Relaxed structures from a DFT study of the reaction NH3(g) → NH2* + H* (dissociative adsorption) at the two atoms of the upper terrace's last dimer (bare Si and bare Si) on otherwise H-covered Si(001)-2×1 with rebonded SB steps

They can include metastable forms and reference structures, such as a clean host or a free molecule. Learned potentials proposed many of the starting structures, and made any amorphous part.

A slab (H93NSi204), relaxed in r2SCAN+rVV10 with the first 128 atoms held:
298
Lattice="15.3748 0 0 0 30.7495 0 0 0 25" pbc="T T F"
H 1.922 0.789 6
H 5.766 0.789 6
H 9.609 0.789 6
H 13.453 0.789 6
H 1.922 3.055 6
H 5.766 3.055 6
H 9.609 3.055 6
H 13.453 3.055 6
H 1.922 4.633 6
H 5.766 4.633 6
H 9.609 4.633 6
H 13.453 4.633 6
H 1.922 6.899 6
H 5.766 6.899 6
H 9.609 6.899 6
H 13.453 6.899 6
H 1.922 8.476 6
H 5.766 8.476 6
H 9.609 8.476 6
H 13.453 8.476 6
H 1.922 10.742 6
H 5.766 10.742 6
H 9.609 10.742 6
H 13.453 10.742 6
H 1.922 12.32 6
H 5.766 12.32 6
H 9.609 12.32 6
H 13.453 12.32 6
H 1.922 14.586 6
H 5.766 14.586 6
H 9.609 14.586 6
H 13.453 14.586 6
H 1.922 16.164 6
H 5.766 16.164 6
H 9.609 16.164 6
H 13.453 16.164 6
H 1.922 18.43 6
H 5.766 18.43 6
H 9.609 18.43 6
H 13.453 18.43 6
H 1.922 20.007 6
H 5.766 20.007 6
H 9.609 20.007 6
H 13.453 20.007 6
H 1.922 22.273 6
H 5.766 22.273 6
H 9.609 22.273 6
H 13.453 22.273 6
H 1.922 23.851 6
H 5.766 23.851 6
H 9.609 23.851 6
H 13.453 23.851 6
H 1.922 26.117 6
H 5.766 26.117 6
H 9.609 26.117 6
H 13.453 26.117 6
H 1.922 27.695 6
H 5.766 27.695 6
H 9.609 27.695 6
H 13.453 27.695 6
H 1.922 29.961 6
H 5.766 29.961 6
H 9.609 29.961 6
H 13.453 29.961 6
Si 1.922 1.922 6.968
Si 5.766 1.922 6.968
Si 9.609 1.922 6.968
Si 13.453 1.922 6.968
Si 1.922 5.766 6.968
Si 5.766 5.766 6.968
Si 9.609 5.766 6.968
Si 13.453 5.766 6.968
Si 1.922 9.609 6.968
Si 5.766 9.609 6.968
Si 9.609 9.609 6.968
Si 13.453 9.609 6.968
Si 1.922 13.453 6.968
Si 5.766 13.453 6.968
Si 9.609 13.453 6.968
Si 13.453 13.453 6.968
Si 1.922 17.297 6.968
Si 5.766 17.297 6.968
Si 9.609 17.297 6.968
Si 13.453 17.297 6.968
Si 1.922 21.14 6.968
Si 5.766 21.14 6.968
Si 9.609 21.14 6.968
Si 13.453 21.14 6.968
Si 1.922 24.984 6.968
Si 5.766 24.984 6.968
Si 9.609 24.984 6.968
Si 13.453 24.984 6.968
Si 1.922 28.828 6.968
Si 5.766 28.828 6.968
Si 9.609 28.828 6.968
Si 13.453 28.828 6.968
Si 0 1.922 8.327
Si 3.844 1.922 8.327
Si 7.687 1.922 8.327
Si 11.531 1.922 8.327
Si 0 5.766 8.327
Si 3.844 5.766 8.327
Si 7.687 5.766 8.327
Si 11.531 5.766 8.327
Si 0 9.609 8.327
Si 3.844 9.609 8.327
Si 7.687 9.609 8.327
Si 11.531 9.609 8.327
Si 0 13.453 8.327
Si 3.844 13.453 8.327
Si 7.687 13.453 8.327
Si 11.531 13.453 8.327
Si 0 17.297 8.327
Si 3.844 17.297 8.327
Si 7.687 17.297 8.327
Si 11.531 17.297 8.327
Si 0 21.14 8.327
Si 3.844 21.14 8.327
Si 7.687 21.14 8.327
Si 11.531 21.14 8.327
Si 0 24.984 8.327
Si 3.844 24.984 8.327
Si 7.687 24.984 8.327
Si 11.531 24.984 8.327
Si 0 28.828 8.327
Si 3.844 28.828 8.327
Si 7.687 28.828 8.327
Si 11.531 28.828 8.327
Si 0 3.844 9.63
Si 3.844 3.844 9.63
Si 7.688 3.844 9.63
Si 11.531 3.844 9.629
Si 3.859 11.526 9.615
Si 7.666 11.524 9.612
Si 11.547 11.527 9.618
Si 15.348 11.527 9.618
Si 3.864 26.911 9.616
Si 7.668 26.911 9.616
Si 11.551 26.911 9.615
Si 15.356 26.911 9.615
Si 3.87 15.38 9.669
Si 7.672 15.38 9.67
Si 11.558 15.38 9.671
Si 15.347 15.38 9.669
Si 3.874 19.22 9.708
Si 7.656 19.22 9.708
Si 11.565 19.22 9.71
Si 15.337 19.217 9.713
Si 3.869 23.056 9.669
Si 7.664 23.056 9.669
Si 11.556 23.057 9.668
Si 15.35 23.057 9.668
Si 3.844 7.717 9.792
Si 7.689 7.718 9.795
Si 11.536 7.717 9.794
Si 15.371 7.718 9.795
Si 3.846 30.719 9.794
Si 7.686 30.719 9.794
Si 11.533 30.719 9.794
Si 15.373 30.719 9.794
Si 1.922 3.844 10.944
Si 5.766 3.843 10.944
Si 9.61 3.843 10.944
Si 13.453 3.844 10.945
Si 1.918 11.497 10.868
Si 9.602 11.494 10.866
Si 1.922 26.94 10.869
Si 9.61 26.942 10.869
Si 5.764 11.576 10.952
Si 13.447 11.584 10.965
Si 1.922 15.381 10.95
Si 9.615 15.378 10.963
Si 1.92 19.219 11.005
Si 9.611 19.223 11.003
Si 1.922 23.056 10.953
Si 9.61 23.059 10.953
Si 5.766 26.858 10.958
Si 13.454 26.857 10.957
Si 5.772 15.426 11.07
Si 13.454 15.428 11.078
Si 5.767 23.011 11.073
Si 13.453 23.008 11.072
Si 1.921 7.757 11.233
Si 5.765 7.772 11.238
Si 9.615 7.758 11.235
Si 13.452 7.783 11.249
Si 5.764 19.225 11.165
Si 13.449 19.211 11.183
Si 1.922 30.679 11.234
Si 5.766 30.66 11.244
Si 9.61 30.68 11.234
Si 13.453 30.659 11.245
Si 1.917 13.394 12.16
Si 9.624 13.387 12.169
Si 1.922 25.043 12.161
Si 9.611 25.046 12.161
Si 5.769 13.466 12.334
Si 13.436 13.474 12.349
Si 1.917 17.269 12.302
Si 9.636 17.274 12.303
Si 1.921 21.168 12.303
Si 9.614 21.17 12.303
Si 5.767 24.968 12.339
Si 13.453 24.966 12.337
Si 1.922 2.01 12.428
Si 5.766 2.003 12.426
Si 9.61 2.009 12.428
Si 13.453 2.003 12.426
Si 1.922 5.678 12.428
Si 5.766 5.683 12.425
Si 9.611 5.677 12.427
Si 13.453 5.686 12.426
Si 1.918 9.848 12.525
Si 9.632 9.848 12.523
Si 5.764 9.87 12.549
Si 5.764 17.279 12.541
Si 1.922 28.588 12.525
Si 9.611 28.59 12.524
Si 13.446 9.885 12.567
Si 13.433 17.265 12.571
Si 5.768 21.166 12.556
Si 13.451 21.164 12.555
Si 5.766 28.559 12.559
Si 13.453 28.558 12.559
Si -0.001 2.638 13.641
Si 3.845 2.638 13.641
Si 7.686 2.638 13.641
Si 11.533 2.637 13.642
Si 3.845 5.049 13.64
Si 7.687 5.049 13.64
Si 11.534 5.048 13.641
Si 15.373 5.049 13.641
Si 0.057 13.136 13.567
Si 3.783 13.128 13.558
Si 7.751 13.094 13.559
Si 11.457 13.189 13.605
Si 0.063 25.303 13.566
Si 3.782 25.304 13.567
Si 7.752 25.309 13.567
Si 11.47 25.304 13.567
Si 0.022 10.637 13.737
Si 3.821 10.629 13.731
Si 7.718 10.601 13.719
Si 11.514 10.675 13.748
Si 0.024 27.802 13.736
Si 3.821 27.803 13.736
Si 7.712 27.806 13.735
Si 11.508 27.803 13.736
Si 11.405 17.11 13.839
Si 0.11 17.179 13.802
Si 3.73 17.187 13.794
Si 7.807 17.223 13.775
Si 0.114 21.256 13.803
Si 3.73 21.259 13.802
Si 7.807 21.27 13.803
Si 11.417 21.252 13.807
Si 8.577 15.084 14.694
Si 0.715 15.068 14.901
Si 3.138 15.068 14.884
Si 0.711 23.369 14.899
Si 3.132 23.371 14.9
Si 8.403 23.379 14.9
Si 10.824 23.369 14.9
H 0 2.112 15.039
H 3.845 2.112 15.039
H 7.687 2.113 15.039
H 11.532 2.111 15.039
H 0 5.575 15.039
H 3.845 5.575 15.038
H 7.687 5.575 15.038
H 11.532 5.574 15.039
Si 0.713 19.217 14.978
Si 3.127 19.22 14.976
Si 8.425 19.238 14.971
Si 10.84 19.198 14.97
H 0.044 10.147 15.148
H 3.809 10.142 15.143
H 7.724 10.126 15.135
H 11.487 10.146 15.145
Si 10.903 15.062 15.126
H 0.04 28.293 15.146
H 3.805 28.294 15.146
H 7.728 28.297 15.145
H 11.492 28.295 15.145
H 0.249 15.07 16.321
H 3.641 15.071 16.298
H 0.229 23.369 16.314
H 3.616 23.369 16.313
H 7.917 23.375 16.313
H 11.306 23.373 16.314
H 0.226 19.219 16.391
H 3.624 19.214 16.386
H 7.918 19.21 16.381
H 11.301 19.223 16.392
H 6.769 15.113 16.478
N 7.788 15.102 16.501
H 8.093 14.282 17.022
H 8.109 15.925 17.008

A slab (H93NSi204), relaxed in r2SCAN+rVV10 with the first 128 atoms held:
298
Lattice="15.3748 0 0 0 30.7495 0 0 0 25" pbc="T T F"
H 1.922 0.789 6
H 5.766 0.789 6
H 9.609 0.789 6
H 13.453 0.789 6
H 1.922 3.055 6
H 5.766 3.055 6
H 9.609 3.055 6
H 13.453 3.055 6
H 1.922 4.633 6
H 5.766 4.633 6
H 9.609 4.633 6
H 13.453 4.633 6
H 1.922 6.899 6
H 5.766 6.899 6
H 9.609 6.899 6
H 13.453 6.899 6
H 1.922 8.476 6
H 5.766 8.476 6
H 9.609 8.476 6
H 13.453 8.476 6
H 1.922 10.742 6
H 5.766 10.742 6
H 9.609 10.742 6
H 13.453 10.742 6
H 1.922 12.32 6
H 5.766 12.32 6
H 9.609 12.32 6
H 13.453 12.32 6
H 1.922 14.586 6
H 5.766 14.586 6
H 9.609 14.586 6
H 13.453 14.586 6
H 1.922 16.164 6
H 5.766 16.164 6
H 9.609 16.164 6
H 13.453 16.164 6
H 1.922 18.43 6
H 5.766 18.43 6
H 9.609 18.43 6
H 13.453 18.43 6
H 1.922 20.007 6
H 5.766 20.007 6
H 9.609 20.007 6
H 13.453 20.007 6
H 1.922 22.273 6
H 5.766 22.273 6
H 9.609 22.273 6
H 13.453 22.273 6
H 1.922 23.851 6
H 5.766 23.851 6
H 9.609 23.851 6
H 13.453 23.851 6
H 1.922 26.117 6
H 5.766 26.117 6
H 9.609 26.117 6
H 13.453 26.117 6
H 1.922 27.695 6
H 5.766 27.695 6
H 9.609 27.695 6
H 13.453 27.695 6
H 1.922 29.961 6
H 5.766 29.961 6
H 9.609 29.961 6
H 13.453 29.961 6
Si 1.922 1.922 6.968
Si 5.766 1.922 6.968
Si 9.609 1.922 6.968
Si 13.453 1.922 6.968
Si 1.922 5.766 6.968
Si 5.766 5.766 6.968
Si 9.609 5.766 6.968
Si 13.453 5.766 6.968
Si 1.922 9.609 6.968
Si 5.766 9.609 6.968
Si 9.609 9.609 6.968
Si 13.453 9.609 6.968
Si 1.922 13.453 6.968
Si 5.766 13.453 6.968
Si 9.609 13.453 6.968
Si 13.453 13.453 6.968
Si 1.922 17.297 6.968
Si 5.766 17.297 6.968
Si 9.609 17.297 6.968
Si 13.453 17.297 6.968
Si 1.922 21.14 6.968
Si 5.766 21.14 6.968
Si 9.609 21.14 6.968
Si 13.453 21.14 6.968
Si 1.922 24.984 6.968
Si 5.766 24.984 6.968
Si 9.609 24.984 6.968
Si 13.453 24.984 6.968
Si 1.922 28.828 6.968
Si 5.766 28.828 6.968
Si 9.609 28.828 6.968
Si 13.453 28.828 6.968
Si 0 1.922 8.327
Si 3.844 1.922 8.327
Si 7.687 1.922 8.327
Si 11.531 1.922 8.327
Si 0 5.766 8.327
Si 3.844 5.766 8.327
Si 7.687 5.766 8.327
Si 11.531 5.766 8.327
Si 0 9.609 8.327
Si 3.844 9.609 8.327
Si 7.687 9.609 8.327
Si 11.531 9.609 8.327
Si 0 13.453 8.327
Si 3.844 13.453 8.327
Si 7.687 13.453 8.327
Si 11.531 13.453 8.327
Si 0 17.297 8.327
Si 3.844 17.297 8.327
Si 7.687 17.297 8.327
Si 11.531 17.297 8.327
Si 0 21.14 8.327
Si 3.844 21.14 8.327
Si 7.687 21.14 8.327
Si 11.531 21.14 8.327
Si 0 24.984 8.327
Si 3.844 24.984 8.327
Si 7.687 24.984 8.327
Si 11.531 24.984 8.327
Si 0 28.828 8.327
Si 3.844 28.828 8.327
Si 7.687 28.828 8.327
Si 11.531 28.828 8.327
Si 0 3.844 9.63
Si 3.844 3.844 9.63
Si 7.688 3.844 9.63
Si 11.531 3.844 9.629
Si 3.859 11.526 9.615
Si 7.666 11.524 9.612
Si 11.547 11.527 9.618
Si 15.348 11.527 9.618
Si 3.864 26.911 9.616
Si 7.668 26.911 9.616
Si 11.551 26.911 9.615
Si 15.356 26.911 9.615
Si 3.871 15.38 9.669
Si 7.672 15.38 9.67
Si 11.558 15.38 9.671
Si 15.348 15.38 9.669
Si 3.874 19.22 9.708
Si 7.656 19.22 9.708
Si 11.565 19.22 9.71
Si 15.337 19.217 9.713
Si 3.869 23.056 9.669
Si 7.664 23.057 9.669
Si 11.556 23.057 9.669
Si 15.35 23.057 9.668
Si 3.844 7.717 9.792
Si 7.689 7.718 9.795
Si 11.536 7.717 9.794
Si 15.371 7.718 9.795
Si 3.846 30.719 9.794
Si 7.686 30.719 9.794
Si 11.533 30.719 9.794
Si 15.373 30.719 9.794
Si 1.922 3.844 10.944
Si 5.766 3.843 10.944
Si 9.61 3.843 10.944
Si 13.453 3.844 10.945
Si 1.918 11.497 10.868
Si 9.602 11.494 10.867
Si 1.922 26.94 10.869
Si 9.61 26.942 10.869
Si 5.764 11.576 10.953
Si 13.447 11.584 10.965
Si 1.922 15.381 10.951
Si 9.615 15.377 10.962
Si 1.92 19.219 11.005
Si 9.611 19.223 11.003
Si 1.922 23.056 10.952
Si 9.61 23.058 10.954
Si 5.766 26.858 10.958
Si 13.453 26.857 10.957
Si 5.772 15.425 11.069
Si 13.454 15.428 11.078
Si 5.767 23.011 11.073
Si 13.453 23.008 11.073
Si 1.921 7.757 11.233
Si 5.765 7.772 11.238
Si 9.615 7.758 11.235
Si 13.452 7.782 11.249
Si 5.764 19.225 11.165
Si 13.449 19.211 11.182
Si 1.922 30.679 11.234
Si 5.766 30.66 11.244
Si 9.61 30.68 11.234
Si 13.453 30.659 11.245
Si 1.917 13.394 12.16
Si 9.623 13.387 12.169
Si 1.922 25.043 12.161
Si 9.611 25.045 12.161
Si 5.769 13.466 12.335
Si 13.436 13.474 12.349
Si 1.917 17.269 12.302
Si 9.638 17.274 12.302
Si 1.921 21.168 12.303
Si 9.613 21.17 12.303
Si 5.767 24.968 12.339
Si 13.453 24.966 12.337
Si 1.922 2.01 12.428
Si 5.766 2.003 12.426
Si 9.61 2.01 12.428
Si 13.453 2.003 12.426
Si 1.922 5.678 12.428
Si 5.766 5.683 12.425
Si 9.611 5.677 12.427
Si 13.453 5.686 12.426
Si 1.918 9.848 12.524
Si 9.632 9.848 12.523
Si 5.763 9.871 12.55
Si 5.763 17.279 12.54
Si 1.922 28.588 12.525
Si 9.61 28.59 12.524
Si 13.446 9.885 12.567
Si 13.434 17.266 12.571
Si 5.768 21.166 12.556
Si 13.451 21.164 12.555
Si 5.766 28.559 12.559
Si 13.453 28.558 12.559
Si 3.845 2.638 13.641
Si 7.686 2.638 13.641
Si 11.533 2.637 13.641
Si 15.373 2.638 13.641
Si 3.845 5.049 13.64
Si 7.687 5.049 13.64
Si 11.534 5.048 13.641
Si 15.373 5.049 13.641
Si 0.057 13.136 13.566
Si 3.783 13.128 13.558
Si 7.752 13.094 13.559
Si 11.457 13.189 13.606
Si 0.062 25.303 13.566
Si 3.782 25.304 13.566
Si 7.752 25.308 13.567
Si 11.47 25.304 13.567
Si 0.022 10.636 13.737
Si 3.821 10.629 13.731
Si 7.718 10.601 13.719
Si 11.514 10.674 13.748
Si 0.024 27.802 13.736
Si 3.82 27.803 13.736
Si 7.712 27.806 13.735
Si 11.508 27.803 13.736
Si 11.405 17.111 13.839
Si 0.111 17.179 13.803
Si 3.73 17.186 13.794
Si 7.806 17.22 13.77
Si 0.114 21.256 13.803
Si 3.729 21.259 13.801
Si 7.807 21.269 13.803
Si 11.417 21.252 13.807
Si 8.575 15.085 14.697
Si 0.714 15.067 14.901
Si 3.137 15.068 14.885
Si 0.711 23.37 14.899
Si 3.132 23.371 14.9
Si 8.403 23.378 14.9
Si 10.823 23.369 14.9
H 0 2.112 15.039
H 3.844 2.112 15.039
H 7.687 2.113 15.039
H 11.532 2.111 15.039
H 0 5.574 15.039
H 3.845 5.575 15.039
H 7.687 5.575 15.038
H 11.532 5.573 15.04
Si 0.713 19.217 14.978
Si 3.128 19.22 14.976
Si 8.425 19.235 14.969
Si 10.84 19.198 14.97
H 0.044 10.147 15.147
H 3.809 10.142 15.143
H 7.724 10.126 15.136
H 11.487 10.146 15.146
Si 10.903 15.063 15.125
H 0.04 28.293 15.146
H 3.804 28.294 15.146
H 7.728 28.297 15.145
H 11.492 28.295 15.145
H 0.248 15.069 16.321
H 3.642 15.07 16.299
H 0.229 23.369 16.314
H 3.616 23.369 16.313
H 7.917 23.374 16.313
H 11.306 23.373 16.314
H 0.226 19.219 16.391
H 3.625 19.215 16.386
H 7.918 19.205 16.379
H 11.301 19.223 16.392
H 6.778 14.926 16.475
N 7.78 15.107 16.502
H 7.93 16.012 16.945
H 8.228 14.402 17.086
